Relaxed structures: Pm-3m ZrRu(110) on Pm-3m AuZn(110)

1 cell of ZrRu(110) on 1 of AuZn(110), with [001] along [001]; the film is strained by −3.5% and −3.5% in the plane and +3.2% along its normal. The learned potential PET-MAD placed the film on the substrate, for up to three pairs of terminations. DFT then relaxed up to 6 Å on each side of the interface, with the rest of the substrate held and the rest of the film rigid, and the same atoms of each slab alone.

The interface (6 Au, 5 Ru, 6 Zn and 5 Zr atoms), relaxed in r2SCAN+rVV10:
22
Lattice="3.1399 0 0 0 4.4404 0 0 0 36" pbc="T T F"
Zn 1.567 4.438 6.504
Au 3.136 2.216 6.593
Zn 1.567 2.22 8.776
Au 3.139 4.438 8.81
Zn 1.57 0 10.994
Au 0 2.22 10.994
Au 0.001 0.018 13.137
Zn 1.571 2.236 13.25
Zn 1.572 4.41 15.317
Au 0.003 2.189 15.522
Au 0.004 4.415 17.51
Zn 1.573 2.198 17.841
Zr 1.574 4.43 19.948
Ru 0.004 2.21 20.044
Zr 1.574 2.211 22.346
Ru 0.004 4.431 22.341
Ru 0.005 2.211 24.707
Zr 1.575 4.431 24.707
Zr 1.578 2.211 27.118
Ru 0.005 4.429 27.088
Ru 0.011 2.209 29.247
Zr 1.581 4.432 29.55

The slab of Pm-3m AuZn(110) alone (6 Au and 6 Zn atoms), relaxed in r2SCAN+rVV10:
12
Lattice="3.1399 0 0 0 4.4404 0 0 0 25.6" pbc="T T F"
Zn 1.567 4.438 7.215
Au 3.136 2.216 7.304
Zn 1.567 2.22 9.486
Au 3.139 4.438 9.521
Zn 1.57 0 11.704
Au 0 2.22 11.704
Au 0.002 0.008 13.926
Zn 1.572 2.23 13.903
Au 0.003 2.209 16.093
Zn 1.574 4.428 16.181
Au 0.005 4.424 18.339
Zn 1.575 2.204 18.398

The strained slab of Pm-3m ZrRu(110) alone (5 Ru and 5 Zr atoms), relaxed in r2SCAN+rVV10:
10
Lattice="3.1399 0 0 0 4.4404 0 0 0 23.04" pbc="T T F"
Zr 1.576 4.437 6.703
Ru 0.006 2.217 6.971
Zr 1.576 2.217 9.134
Ru 0.006 4.437 9.171
Ru 0.006 2.217 11.518
Zr 1.576 4.437 11.518
Zr 1.579 2.216 13.929
Ru 0.006 4.435 13.899
Ru 0.013 2.214 16.058
Zr 1.582 4.437 16.361
